Relaxed structures: R-3m Ba3Nb2O8(0001) on 6H SiC(0001)B

1 cell of Ba3Nb2O8(0001) on 4 of SiC(0001)B, with [2-1-10] along [11-20]; the film is strained by +2.4% and +2.4% in the plane and −1.5% along its normal. The learned potential PET-MAD placed the film on the substrate, for up to three pairs of terminations. DFT then relaxed up to 6 Å on each side of the interface, with the rest of the substrate held and the rest of the film rigid, and the same atoms of each slab alone.

The strained slab of R-3m Ba3Nb2O8(0001) alone (9 Ba, 6 Nb and 24 O atoms), relaxed in r2SCAN+rVV10:
39
Lattice="6.1485 0 0 -3.0743 5.3248 0 0 0 33.6" pbc="T T F"
Ba 0.087 0.053 7.113
O 1.961 3.02 7.47
O 2.668 0.109 7.734
O 4.867 2.217 7.811
Nb 3.114 1.823 8.278
O 2.935 5.287 9.505
Ba 0.224 3.528 9.704
O 2.778 1.972 10.085
Nb -3.056 5.321 11.335
O 0.074 1.764 11.909
O -1.557 4.396 11.906
O 1.541 4.491 11.913
Ba 3.092 1.779 12.623
Ba 0.017 3.553 13.95
O 1.58 0.822 14.663
O 4.673 0.938 14.66
O 3.025 3.563 14.668
Nb 0.018 0.002 15.255
O 0.012 3.551 16.497
Ba 3.095 1.776 16.792
O 0.015 0.005 17.087
Nb 0.018 3.551 18.329
O 1.517 2.621 18.918
O -1.533 2.716 18.924
O 0.074 5.314 18.921
Ba 0.018 0.004 19.635
Ba 3.092 1.778 20.962
O -0.049 1.788 21.679
O 1.58 4.372 21.674
O -1.475 4.488 21.672
Nb 0.018 3.551 22.25
O 3.094 1.762 23.477
Ba 0.016 0.006 23.904
O 0.021 3.551 24.087
Nb 3.09 1.777 25.316
O 4.316 0.525 25.918
O 1.389 1.348 25.913
O 3.566 3.468 25.906
Ba 0.017 3.551 26.496

The interface (9 Ba, 36 C, 6 Nb, 24 O and 36 Si atoms), relaxed in r2SCAN+rVV10:
111
Lattice="6.1485 0 0 -3.0743 5.3248 0 0 0 56" pbc="T T F"
Si 1.538 0.93 6.962
Si 0.037 3.525 6.962
Si 3.036 3.524 6.961
C 0.026 1.786 7.247
C 3.053 1.784 7.244
C -1.538 4.434 7.209
C 1.537 4.404 7.246
Si -0.006 1.771 9.13
Si 3.081 1.769 9.128
Si 1.538 4.443 9.128
Si -1.538 4.436 9.22
C 3.078 0 9.762
C 6.144 0.002 9.762
C 1.538 2.662 9.781
C 4.61 2.658 9.762
Si 0 0 11.667
Si 3.074 0 11.667
Si -1.537 2.662 11.667
Si 1.537 2.662 11.667
C 0 1.775 12.298
C 3.074 1.775 12.298
C -1.537 4.437 12.298
C 1.537 4.437 12.298
Si 0 1.775 14.183
Si 3.074 1.775 14.183
Si -1.537 4.437 14.183
Si 1.537 4.437 14.183
C 1.537 0.887 14.809
C 4.611 0.887 14.809
C 0 3.55 14.809
C 3.074 3.55 14.809
Si 1.537 0.887 16.695
Si 4.611 0.887 16.695
Si 0 3.55 16.695
Si 3.074 3.55 16.695
C 0 0 17.319
C 3.074 0 17.319
C -1.537 2.662 17.319
C 1.537 2.662 17.319
Si 0 0 19.21
Si 3.074 0 19.21
Si -1.537 2.662 19.21
Si 1.537 2.662 19.21
C 1.537 0.887 19.841
C 4.611 0.887 19.841
C 0 3.55 19.841
C 3.074 3.55 19.841
Si 1.537 0.887 21.726
Si 4.611 0.887 21.726
Si 0 3.55 21.726
Si 3.074 3.55 21.726
C 0 1.775 22.352
C 3.074 1.775 22.352
C -1.537 4.437 22.352
C 1.537 4.437 22.352
Si 3.073 1.778 24.238
Si -1.54 4.435 24.237
Si 1.54 4.434 24.238
Si -0.001 1.774 24.256
C 3.074 0 24.817
C 1.542 2.665 24.875
C 4.604 2.666 24.873
C 3.074 5.317 24.873
Si 3.075 0 26.687
Si 1.554 2.671 26.786
Si 4.591 2.672 26.782
Si 3.073 5.301 26.782
C -0.005 1.772 27.317
C 3.073 1.722 27.432
C -1.49 4.463 27.43
C 1.492 4.462 27.432
Si -0.013 1.767 29.086
Nb -0.004 5.321 29.475
Ba 3.087 3.555 29.58
O 1.287 1.029 29.807
O 4.848 1.023 29.828
O 0 3.26 29.809
O -0.049 5.297 31.317
O 3.011 3.513 32.077
Ba 0.182 1.868 32.204
Nb 3.137 3.579 33.859
O 0.123 0.019 34.423
O -1.508 2.651 34.419
O 1.59 2.746 34.426
Ba 3.141 0.034 35.136
Ba 0.067 1.808 36.463
O 3.074 1.818 37.181
O -1.445 4.402 37.176
O 1.648 4.518 37.174
Nb 3.142 3.581 37.768
O 0.062 1.806 39.011
Ba 3.145 0.031 39.306
O 3.139 3.584 39.6
Nb 0.067 1.806 40.843
O 1.567 0.876 41.431
O 4.665 0.971 41.438
O 0.123 3.569 41.434
Ba 3.141 3.584 42.148
Ba 3.141 0.034 43.475
O 0 0.043 44.192
O 1.629 2.627 44.188
O -1.426 2.743 44.185
Nb 0.067 1.806 44.764
O 3.143 0.017 45.99
Ba 3.14 3.585 46.417
O 0.07 1.807 46.601
Nb 3.139 0.032 47.829
O 3.616 1.723 48.419
O 1.291 4.104 48.431
O -1.636 4.928 48.427
Ba 0.067 1.806 49.01
